Relaxed point defects in ZrSiO4 (I41/amd)

Each is one defect in a periodic cell, named by the atoms that it adds and removes. Nearby atoms may have rearranged, and its site needn't be the most stable one. Unless it was free, the lattice is the bulk crystal's, which may come from another functional.

B in place of one Si atom (BO168Si41Zr42, charge -1), loosely relaxed in r2SCAN:
252
Lattice="-13.2472 0 5.9887 -6.6236 -13.2472 0 3.3118 3.3118 14.9718" pbc="T T T"
O -4.53 -8.292 0.333
Si -3.313 -4.968 0.751
O -6.621 -12.741 1.268
O -6.621 -10.444 1.273
O -9.942 -12.814 1.812
O -3.309 -6.187 1.823
O -3.316 -3.748 1.823
B -6.621 -11.585 2.246
Si -6.625 -4.991 2.243
Zr -3.314 -1.654 2.244
O -7.847 -8.271 2.68
O -5.399 -8.271 2.681
O -5.408 -1.664 2.666
O -1.225 -1.662 2.679
O -7.771 -11.589 3.222
O -5.473 -11.59 3.221
O -12 -11.591 3.313
O -7.845 -4.973 3.318
O -5.405 -4.975 3.319
Zr -9.843 -11.591 3.701
Si -6.623 -8.273 3.746
Zr -9.937 -4.966 3.744
Zr -3.312 -4.968 3.744
Si -6.627 -1.659 3.74
O -9.924 -9.497 4.159
O -9.941 -7.056 4.169
O -3.305 -7.059 4.171
O -9.943 -2.875 4.171
O -3.318 -2.878 4.169
O -3.303 -0.438 4.159
O -13.243 -9.487 4.815
O -6.623 -9.482 4.82
O -6.624 -7.051 4.818
O -13.247 -7.044 4.817
O -6.626 -2.877 4.815
O -0.002 -0.452 4.82
O -6.622 -0.439 4.811
Zr -6.624 -11.59 5.108
Zr -13.219 -11.586 5.227
Si -9.933 -8.281 5.236
Zr -6.623 -4.969 5.243
Si -9.939 -1.654 5.244
Si -3.312 -1.654 5.236
Zr -13.248 -4.934 5.25
O -8.698 -11.593 5.629
O -17.753 -11.591 5.66
O -15.32 -11.591 5.661
O -11.139 -11.591 5.654
O -11.154 -4.963 5.666
O -8.715 -4.967 5.667
O -4.53 -4.969 5.669
O -2.093 -4.971 5.669
O -15.337 -8.271 6.313
O -11.153 -8.282 6.309
O -8.717 -8.274 6.312
O -4.529 -8.275 6.314
O -8.715 -1.662 6.312
O -4.532 -1.653 6.309
O -2.095 -1.661 6.312
O -11.155 -1.644 6.321
Si -16.541 -11.591 6.732
Si -9.915 -11.593 6.714
Zr -13.246 -8.269 6.735
Zr -6.621 -8.294 6.737
Si -9.935 -4.967 6.739
Si -3.312 -4.971 6.743
Zr -6.624 -1.651 6.734
Zr -13.25 -1.561 6.778
O -13.246 -10.365 7.159
O -6.626 -10.364 7.154
O -13.247 -6.169 7.163
O -6.622 -6.188 7.167
O -13.248 -3.719 7.165
O -6.62 -3.747 7.166
O -6.623 0.439 7.157
O -0.001 0.428 7.154
O -16.544 -10.367 7.8
O -9.919 -10.376 7.795
O -9.936 -6.188 7.811
O -3.31 -6.19 7.817
O -3.313 -3.751 7.814
O -9.933 -3.748 7.812
O -9.921 0.433 7.8
O -3.296 0.436 7.796
Si -13.265 -11.586 8.231
Si -6.629 -11.591 8.21
Zr -16.559 -8.281 8.236
Zr -9.932 -8.284 8.23
Zr -3.313 -8.283 8.243
Si -6.621 -4.968 8.238
Si -13.247 -4.943 8.231
Zr -9.938 -1.653 8.234
Zr -3.311 -1.659 8.232
O -14.464 -8.271 8.658
O -12.024 -8.273 8.657
O -7.845 -8.276 8.661
O -5.403 -8.277 8.663
O -12.024 -1.662 8.669
O -7.842 -1.657 8.658
O -5.402 -1.656 8.658
O -1.223 -1.661 8.663
O -14.487 -11.59 9.301
O -12.037 -11.59 9.3
O -14.467 -4.959 9.309
O -12.027 -4.959 9.308
O -7.842 -4.968 9.31
O -5.402 -4.968 9.314
O -1.221 1.654 9.299
O 1.209 1.656 9.303
Zr -16.65 -11.59 9.688
Si -13.244 -8.274 9.73
Si -6.624 -8.279 9.733
Zr -9.936 -4.97 9.733
Zr -3.311 -4.98 9.745
Si -13.249 -1.66 9.733
Si -6.623 -1.658 9.73
Si -0.002 -1.658 9.733
Zr -3.316 1.652 9.723
O -16.568 -9.497 10.149
O -9.947 -0.437 10.148
O -9.939 -9.503 10.151
O -9.934 -7.063 10.157
O -3.307 -7.067 10.168
O -9.931 -2.878 10.158
O -3.313 -2.885 10.162
O -3.317 -0.443 10.153
O -13.246 -9.495 10.801
O -6.627 -9.5 10.802
O -13.244 -7.057 10.805
O -6.625 -7.059 10.805
O -13.248 -2.881 10.805
O -6.622 -2.878 10.804
O -6.624 -0.439 10.803
O -0.004 -0.437 10.805
Zr -13.276 -11.591 11.216
Si -16.559 -8.283 11.228
Si -9.933 -8.285 11.227
Zr -13.248 -4.963 11.232
Zr -6.621 -4.971 11.234
Si -9.938 -1.653 11.225
Si -3.314 -1.662 11.231
Zr -0.006 1.658 11.223
Si -3.305 -8.283 11.257
O -17.797 -11.589 11.617
O -15.356 -11.589 11.645
O -4.544 1.648 11.648
O -2.101 1.648 11.649
O -11.154 -4.969 11.655
O -8.715 -4.967 11.656
O -4.529 -4.993 11.671
O -2.094 -4.99 11.671
O 2.088 1.677 11.663
O -15.338 -8.285 12.301
O -11.155 -8.284 12.299
O -8.714 -8.286 12.299
O -4.534 -8.282 12.312
O -11.155 -1.661 12.301
O -8.717 -1.652 12.298
O -4.534 -1.664 12.302
O -2.094 -1.661 12.302
Si -16.582 -11.589 12.705
Zr -13.246 -8.281 12.726
Zr -6.606 -8.282 12.729
Si -9.935 -4.968 12.729
Zr -6.625 -1.654 12.726
Zr -0.002 -1.654 12.729
Zr -13.249 -1.64 12.725
Si -3.324 1.643 12.721
Si -3.311 -4.992 12.752
O -13.257 -10.372 13.148
O -6.634 -10.374 13.149
O -6.637 0.435 13.148
O -13.249 -6.188 13.155
O -6.629 -6.186 13.153
O -13.249 -3.747 13.154
O -6.62 -3.748 13.155
O -0.001 0.436 13.153
O -16.582 -10.372 13.788
O -9.944 -10.382 13.795
O -9.937 -6.188 13.8
O -3.309 -6.207 13.839
O -3.312 -3.765 13.808
O -9.936 -3.747 13.8
O -9.959 0.44 13.785
O -3.32 0.425 13.797
Zr -9.931 -8.286 14.221
Si -13.249 -4.966 14.226
Si -6.621 -4.968 14.228
Zr -3.314 -1.686 14.233
Zr -9.94 -1.649 14.221
Si -6.635 1.655 14.22
Si -0.002 1.657 14.225
Zr -3.305 -8.282 14.356
O -12.026 -8.282 14.645
O -7.848 -8.281 14.646
O -5.417 -8.279 14.644
O -7.849 -1.652 14.648
O -5.41 -1.656 14.648
O -1.221 -1.659 14.65
O -14.465 -8.281 14.65
O -12.028 -1.658 14.652
O -14.467 -4.968 15.303
O -12.028 -4.967 15.298
O -7.846 -4.962 15.296
O -5.405 -4.978 15.305
O -1.226 1.649 15.293
O -7.856 1.656 15.294
O -5.414 1.653 15.292
O 1.214 1.668 15.303
Si -13.243 -8.28 15.721
Si -6.626 -8.279 15.718
Zr -9.936 -4.968 15.723
Si -6.629 -1.654 15.721
Zr -3.318 1.645 15.716
Zr -9.951 1.666 15.72
Zr -3.311 -5.06 15.764
O -9.929 -9.503 16.142
O -9.928 -7.062 16.143
O -9.936 -2.868 16.147
O -3.313 -2.902 16.149
O -3.314 -0.453 16.144
O -9.938 -0.426 16.145
O -16.556 -9.495 16.151
O -13.239 -9.501 16.791
O -13.238 -7.059 16.792
O -6.63 -7.055 16.783
O -13.249 -2.877 16.796
O -6.629 -2.873 16.794
O -6.629 -0.433 16.793
Si -9.913 -8.283 17.22
Zr -13.249 -4.97 17.224
Zr -6.623 -4.969 17.218
Si -9.937 -1.647 17.219
Zr -6.634 1.659 17.22
O -11.155 -4.96 17.644
O -8.717 -4.958 17.642
O -4.536 1.649 17.639
O -8.723 1.678 17.655
O -15.325 -8.283 18.302
O -11.139 -8.279 18.288
O -11.158 -1.646 18.29
O -8.717 -1.643 18.291
Zr -13.247 -8.28 18.719
Si -9.935 -4.954 18.718
Si -9.941 1.679 18.733
O -13.238 -6.184 19.141
O -13.253 -3.747 19.145
O -6.617 2.873 19.139
O -9.941 0.454 19.794
O -9.939 2.894 19.822
Si -13.249 -4.968 20.218
O -12.03 -1.652 20.638

B in place of one Si atom (BO168Si41Zr42, charge +1), loosely relaxed in r2SCAN:
252
Lattice="-13.2472 0 5.9887 -6.6236 -13.2472 0 3.3118 3.3118 14.9718" pbc="T T T"
O -4.546 -8.282 0.322
Si -3.313 -4.967 0.749
O -6.624 -12.356 1.278
O -6.62 -10.818 1.306
O -9.894 -12.808 1.817
O -3.328 -6.19 1.819
O -3.297 -3.745 1.82
Zr -3.322 -1.65 2.247
Si -6.622 -4.928 2.254
B -6.624 -11.576 2.617
O -7.822 -8.336 2.636
O -5.426 -8.337 2.636
O -1.198 -1.602 2.637
O -5.404 -1.651 2.674
O -12.002 -11.591 3.318
O -7.844 -4.956 3.315
O -5.401 -4.951 3.315
O -7.775 -11.59 3.378
O -5.473 -11.592 3.379
Zr -9.898 -11.59 3.74
Si -6.624 -8.305 3.745
Zr -9.935 -4.968 3.745
Zr -3.311 -4.966 3.744
Si -6.626 -1.656 3.746
O -9.922 -9.499 4.165
O -9.922 -7.066 4.162
O -3.328 -7.064 4.159
O -9.938 -2.876 4.173
O -3.296 -2.869 4.16
O -3.298 -0.435 4.164
O -13.251 -9.511 4.818
O -6.624 -9.494 4.842
O -13.252 -7.077 4.812
O -6.624 -7.058 4.785
O -6.628 -2.879 4.816
O -6.626 -0.44 4.82
O -0.002 -0.441 4.842
Zr -13.243 -11.601 5.247
Si -9.931 -8.281 5.242
Zr -13.249 -5.012 5.223
Zr -6.624 -4.968 5.243
Si -9.939 -1.655 5.242
Si -3.307 -1.653 5.241
Zr -6.625 -11.593 5.284
O -17.795 -11.587 5.634
O -15.355 -11.594 5.669
O -11.158 -11.591 5.664
O -8.724 -11.589 5.678
O -11.161 -4.974 5.666
O -8.719 -4.97 5.664
O -4.531 -4.963 5.661
O -2.094 -4.964 5.66
O -15.349 -8.286 6.321
O -11.156 -8.282 6.308
O -8.715 -8.277 6.317
O -4.533 -8.278 6.313
O -11.17 -1.654 6.31
O -8.725 -1.653 6.321
O -4.532 -1.657 6.308
O -2.091 -1.657 6.318
Si -16.589 -11.591 6.729
Si -9.947 -11.59 6.744
Zr -13.246 -8.302 6.739
Zr -6.625 -8.28 6.743
Si -9.938 -4.969 6.738
Si -3.312 -4.963 6.737
Zr -13.246 -1.785 6.747
Zr -6.623 -1.659 6.738
O -13.257 -10.38 7.165
O -6.622 -10.369 7.188
O -13.25 -6.205 7.155
O -6.619 -6.188 7.157
O -13.247 -3.777 7.165
O -6.623 -3.751 7.163
O -6.633 0.43 7.165
O 0.001 0.433 7.188
O -16.599 -10.374 7.806
O -9.945 -10.371 7.818
O -9.935 -6.186 7.812
O -3.311 -6.184 7.807
O -9.949 -3.744 7.806
O -3.313 -3.747 7.814
O -9.976 0.438 7.806
O -3.322 0.437 7.816
Si -13.267 -11.599 8.241
Zr -16.548 -8.285 8.235
Zr -9.935 -8.279 8.238
Zr -3.309 -8.279 8.22
Si -13.247 -5.008 8.244
Si -6.621 -4.97 8.236
Zr -9.924 -1.651 8.236
Zr -3.313 -1.654 8.236
Si -0.001 1.656 8.257
O -12.049 -1.602 8.625
O -14.468 -8.287 8.662
O -12.03 -8.282 8.657
O -7.842 -8.275 8.663
O -5.401 -8.275 8.662
O -7.844 -1.657 8.664
O -5.405 -1.661 8.658
O -1.221 -1.659 8.666
O -14.494 -11.595 9.305
O -12.046 -11.594 9.313
O -14.47 -4.984 9.302
O -12.026 -4.981 9.305
O -7.842 -4.969 9.306
O -5.403 -4.971 9.314
O -1.224 1.655 9.323
O 1.221 1.655 9.329
Zr -16.598 -11.593 9.728
Zr -9.946 -11.588 9.734
Si -13.246 -8.282 9.735
Si -6.622 -8.278 9.734
Zr -9.932 -4.969 9.731
Zr -3.312 -4.965 9.735
Si -6.622 -1.657 9.735
Si 0 -1.656 9.738
Si -13.247 -1.631 9.734
O -3.308 -7.054 10.14
O -9.951 -2.87 10.15
O -16.572 -9.5 10.152
O -9.937 -9.495 10.16
O -9.935 -7.057 10.158
O -3.314 -2.881 10.168
O -9.95 -0.436 10.153
O -3.315 -0.436 10.156
O -13.248 -9.498 10.809
O -6.622 -9.496 10.81
O -13.246 -7.058 10.803
O -6.622 -7.059 10.809
O -13.248 -2.877 10.775
O -6.618 -2.877 10.808
O -6.625 -0.438 10.808
O 0.005 -0.437 10.814
Zr -13.26 -11.591 11.23
Si -16.563 -8.281 11.226
Si -9.938 -8.276 11.232
Si -3.307 -8.278 11.193
Zr -13.246 -4.968 11.232
Zr -6.624 -4.967 11.234
Si -9.942 -1.655 11.23
Si -3.314 -1.652 11.229
Zr -0.005 1.658 11.239
O -17.775 -11.595 11.667
O -15.342 -11.594 11.651
O -11.154 -4.963 11.653
O -8.715 -4.963 11.653
O -4.53 -4.992 11.68
O -2.092 -4.991 11.681
O -4.536 1.665 11.655
O -2.094 1.666 11.658
O 2.093 1.68 11.685
O -15.341 -8.278 12.296
O -11.155 -8.274 12.306
O -8.717 -8.275 12.306
O -4.517 -8.279 12.282
O -11.157 -1.658 12.307
O -8.718 -1.656 12.298
O -4.53 -1.646 12.306
O -2.095 -1.645 12.305
Zr -13.245 -8.279 12.728
Zr -6.637 -8.277 12.723
Si -9.934 -4.964 12.726
Zr -13.248 -1.656 12.732
Zr -6.628 -1.652 12.728
Zr -0.001 -1.656 12.729
Si -9.929 1.653 12.732
Si -3.316 1.675 12.723
Si -3.312 -4.972 12.751
O -13.252 -3.747 13.147
O -13.255 -10.37 13.157
O -6.622 -10.368 13.157
O -13.252 -6.184 13.152
O -6.623 -6.187 13.155
O -6.62 -3.746 13.155
O -6.629 0.436 13.156
O 0.001 0.437 13.158
O -16.555 -10.375 13.803
O -9.934 -10.359 13.803
O -9.931 -6.183 13.8
O -9.932 -3.746 13.8
O -3.311 -3.731 13.807
O -9.93 0.436 13.81
O -3.312 0.455 13.797
O -3.311 -6.168 13.88
Zr -3.308 -8.279 14.121
Zr -9.929 -8.27 14.23
Si -13.25 -4.965 14.225
Si -6.619 -4.966 14.225
Zr -9.935 -1.656 14.225
Zr -3.313 -1.612 14.205
Si -6.627 1.657 14.228
Si 0.004 1.658 14.227
O -14.465 -8.277 14.648
O -5.382 -8.274 14.618
O -7.841 -1.658 14.65
O -12.021 -8.276 14.651
O -7.823 -8.277 14.653
O -12.026 -1.66 14.656
O -5.397 -1.651 14.653
O -1.224 -1.651 14.651
O -14.468 -4.963 15.304
O -12.029 -4.964 15.296
O -7.832 -4.97 15.304
O -5.388 -4.968 15.293
O -7.843 1.655 15.31
O -5.405 1.658 15.299
O -1.211 1.663 15.305
O 1.235 1.657 15.295
Si -13.243 -8.278 15.719
Si -6.587 -8.278 15.714
Zr -9.937 -4.967 15.715
Zr -3.312 -4.84 15.728
Si -6.621 -1.656 15.722
Zr -9.934 1.655 15.73
Zr -3.314 1.677 15.721
O -16.556 -9.503 16.131
O -9.924 -9.492 16.149
O -9.924 -7.056 16.147
O -9.932 -2.877 16.144
O -3.31 -2.848 16.148
O -3.309 -0.419 16.139
O -9.934 -0.432 16.159
O -13.243 -9.497 16.797
O -13.244 -7.061 16.796
O -6.582 -7.061 16.79
O -13.253 -2.875 16.802
O -6.608 -2.879 16.792
O -6.63 -0.439 16.799
Si -9.913 -8.274 17.223
Zr -13.247 -4.969 17.221
Zr -6.634 -4.973 17.218
Si -9.934 -1.661 17.218
Zr -6.622 1.657 17.223
O -11.156 -4.976 17.64
O -8.715 -4.977 17.644
O -4.531 1.659 17.643
O -8.716 1.68 17.673
O -15.345 -8.28 18.271
O -11.138 -8.279 18.295
O -11.152 -1.667 18.294
O -8.716 -1.671 18.294
Zr -13.223 -8.279 18.711
Si -9.938 -4.986 18.712
Si -9.935 1.661 18.743
O -13.247 -6.189 19.142
O -13.249 -3.748 19.146
O -6.623 2.877 19.143
O -9.935 0.419 19.798
O -9.935 2.856 19.872
Si -13.251 -4.97 20.214
O -12.025 -1.659 20.639

B in place of one Si atom (BO168Si41Zr42, atomic moments summing to 0.8 μB), relaxed in r2SCAN:
252
Lattice="-13.2472 0 5.9887 -6.6236 -13.2472 0 3.3118 3.3118 14.9718" pbc="T T T"
O -4.534 -8.293 0.335
Si -3.312 -4.968 0.749
O -6.622 -12.733 1.293
O -6.622 -10.449 1.294
O -9.948 -12.811 1.819
O -3.31 -6.187 1.822
O -3.314 -3.748 1.822
B -6.621 -11.588 2.244
Si -6.624 -4.979 2.246
Zr -3.318 -1.658 2.244
O -7.845 -8.266 2.672
O -5.402 -8.267 2.673
O -5.409 -1.661 2.669
O -1.222 -1.667 2.67
O -7.765 -11.59 3.198
O -5.479 -11.59 3.199
O -12.014 -11.591 3.315
O -7.844 -4.972 3.319
O -5.404 -4.973 3.32
Zr -9.906 -11.591 3.707
Si -6.624 -8.277 3.741
Zr -9.936 -4.966 3.744
Zr -3.312 -4.968 3.746
Si -6.628 -1.659 3.742
O -9.922 -9.5 4.157
O -9.94 -7.06 4.166
O -3.307 -7.062 4.168
O -9.942 -2.873 4.172
O -3.316 -2.874 4.166
O -3.299 -0.434 4.158
O -13.247 -9.492 4.816
O -6.623 -9.502 4.801
O -13.25 -7.051 4.816
O -6.624 -7.062 4.818
O -6.627 -2.878 4.816
O -6.624 -0.438 4.813
O -0.001 -0.433 4.801
Zr -13.235 -11.588 5.234
Zr -6.622 -11.591 5.159
Si -9.933 -8.283 5.235
Zr -13.248 -4.951 5.242
Zr -6.623 -4.971 5.243
Si -9.94 -1.653 5.245
Si -3.31 -1.652 5.235
O -11.142 -11.592 5.648
O -8.705 -11.592 5.62
O -17.775 -11.591 5.68
O -15.335 -11.591 5.662
O -11.154 -4.965 5.665
O -8.715 -4.97 5.665
O -4.53 -4.971 5.667
O -2.092 -4.97 5.668
O -15.341 -8.273 6.315
O -11.153 -8.283 6.308
O -8.713 -8.28 6.307
O -4.533 -8.281 6.311
O -8.718 -1.66 6.315
O -4.53 -1.653 6.307
O -2.091 -1.656 6.308
O -11.158 -1.642 6.322
Si -16.549 -11.591 6.739
Si -9.919 -11.593 6.714
Zr -13.247 -8.271 6.735
Zr -6.622 -8.288 6.736
Si -9.934 -4.97 6.738
Si -3.312 -4.971 6.741
Zr -6.623 -1.655 6.735
Zr -13.249 -1.625 6.77
O -6.623 -10.369 7.149
O 0.002 0.434 7.149
O -13.246 -10.367 7.158
O -13.247 -6.175 7.162
O -6.621 -6.189 7.167
O -13.248 -3.732 7.163
O -6.62 -3.749 7.165
O -6.622 0.438 7.157
O -16.542 -10.37 7.809
O -9.917 -10.375 7.792
O -9.935 -6.19 7.81
O -3.312 -6.191 7.816
O -9.934 -3.75 7.81
O -3.311 -3.75 7.813
O -9.919 0.435 7.809
O -3.294 0.435 7.792
Si -13.254 -11.588 8.231
Si -6.625 -11.591 8.218
Zr -16.555 -8.277 8.236
Zr -9.933 -8.283 8.229
Zr -3.312 -8.28 8.24
Si -13.247 -4.954 8.235
Si -6.621 -4.969 8.238
Zr -9.932 -1.659 8.235
Zr -3.31 -1.66 8.23
O -14.464 -8.274 8.659
O -12.025 -8.276 8.656
O -7.843 -8.281 8.658
O -5.404 -8.28 8.66
O -12.027 -1.667 8.66
O -7.84 -1.657 8.66
O -5.401 -1.656 8.656
O -1.22 -1.656 8.66
O -14.475 -11.59 9.304
O -12.032 -11.59 9.302
O -14.467 -4.961 9.309
O -12.027 -4.961 9.309
O -7.841 -4.969 9.31
O -5.402 -4.969 9.316
O -1.221 1.655 9.298
O 1.215 1.657 9.303
Zr -16.585 -11.59 9.698
Si -13.243 -8.276 9.731
Si -6.624 -8.28 9.732
Zr -9.934 -4.97 9.733
Zr -3.312 -4.975 9.743
Si -13.248 -1.657 9.728
Si -6.62 -1.657 9.731
Si -0.001 -1.656 9.734
Zr -3.313 1.652 9.722
O -16.57 -9.501 10.149
O -9.937 -9.504 10.148
O -9.948 -0.433 10.148
O -9.934 -7.064 10.155
O -3.31 -7.064 10.168
O -9.931 -2.874 10.155
O -3.312 -2.882 10.16
O -3.314 -0.441 10.15
O -13.245 -9.497 10.802
O -6.624 -9.5 10.804
O -13.244 -7.057 10.806
O -6.622 -7.061 10.806
O -13.247 -2.872 10.807
O -6.62 -2.876 10.806
O -6.622 -0.437 10.804
O -0.001 -0.436 10.806
Zr -13.258 -11.59 11.225
Si -16.56 -8.284 11.228
Si -9.934 -8.285 11.226
Si -3.308 -8.282 11.248
Zr -13.247 -4.964 11.232
Zr -6.623 -4.969 11.235
Si -9.938 -1.651 11.225
Si -3.313 -1.659 11.228
Zr -0.005 1.657 11.225
O -17.788 -11.588 11.611
O -15.351 -11.588 11.641
O -4.537 1.651 11.649
O -2.096 1.652 11.648
O -11.154 -4.966 11.654
O -8.714 -4.967 11.656
O -4.53 -4.99 11.672
O -2.093 -4.989 11.673
O 2.088 1.677 11.665
O -15.339 -8.284 12.3
O -11.154 -8.284 12.3
O -8.715 -8.285 12.298
O -4.532 -8.283 12.316
O -11.157 -1.654 12.297
O -8.717 -1.651 12.297
O -4.532 -1.662 12.302
O -2.093 -1.66 12.302
Si -16.575 -11.588 12.707
Zr -13.247 -8.279 12.725
Zr -6.615 -8.281 12.728
Si -9.935 -4.966 12.728
Si -3.312 -4.986 12.75
Zr -6.624 -1.654 12.726
Zr -0.001 -1.655 12.729
Zr -13.248 -1.647 12.725
Si -3.317 1.649 12.722
O -13.256 -10.372 13.149
O -6.634 0.437 13.149
O -6.627 -10.37 13.153
O -13.25 -6.186 13.154
O -6.623 -6.189 13.156
O -13.25 -3.746 13.155
O -6.62 -3.748 13.156
O 0.001 0.437 13.154
O -16.58 -10.37 13.787
O -9.938 -10.378 13.796
O -9.936 -6.186 13.8
O -3.311 -6.199 13.845
O -3.313 -3.762 13.814
O -9.936 -3.745 13.799
O -9.956 0.44 13.783
O -3.315 0.429 13.797
Zr -9.932 -8.282 14.22
Si -13.25 -4.966 14.227
Si -6.621 -4.969 14.228
Zr -9.938 -1.65 14.22
Zr -3.313 -1.671 14.226
Si -6.633 1.656 14.223
Si 0 1.658 14.225
Zr -3.308 -8.28 14.305
O -14.467 -8.281 14.649
O -12.027 -8.28 14.646
O -7.84 -8.279 14.645
O -12.029 -1.654 14.649
O -5.408 -1.654 14.648
O -1.22 -1.659 14.648
O -7.847 -1.65 14.646
O -5.401 -8.28 14.663
O -14.469 -4.968 15.304
O -12.03 -4.967 15.299
O -7.843 -4.962 15.298
O -5.403 -4.98 15.305
O -7.854 1.657 15.297
O -5.412 1.655 15.295
O -1.222 1.651 15.296
O 1.219 1.67 15.303
Si -13.245 -8.28 15.721
Si -6.626 -8.278 15.722
Zr -9.938 -4.966 15.721
Si -6.628 -1.651 15.72
Zr -3.318 1.649 15.716
Zr -9.945 1.663 15.72
Zr -3.312 -4.999 15.757
O -9.931 -9.502 16.142
O -9.931 -7.06 16.143
O -9.936 -2.868 16.145
O -3.312 -2.89 16.147
O -9.938 -0.426 16.144
O -3.313 -0.448 16.143
O -16.558 -9.498 16.15
O -13.246 -9.499 16.794
O -13.245 -7.06 16.794
O -6.636 -7.057 16.791
O -13.249 -2.876 16.797
O -6.628 -2.872 16.792
O -6.629 -0.433 16.795
Si -9.925 -8.281 17.216
Zr -13.249 -4.969 17.224
Zr -6.629 -4.962 17.217
Si -9.936 -1.647 17.217
Zr -6.63 1.659 17.221
O -11.158 -4.963 17.643
O -8.719 -4.961 17.643
O -4.536 1.651 17.64
O -8.721 1.677 17.657
O -15.333 -8.283 18.306
O -11.145 -8.279 18.289
O -11.156 -1.646 18.29
O -8.717 -1.645 18.291
Zr -13.247 -8.28 18.718
Si -9.938 -4.959 18.717
Si -9.94 1.674 18.733
O -13.247 -6.188 19.144
O -13.254 -3.749 19.145
O -6.624 2.877 19.144
O -9.94 0.451 19.8
O -9.939 2.886 19.83
Si -13.252 -4.969 20.217
O -12.029 -1.653 20.637
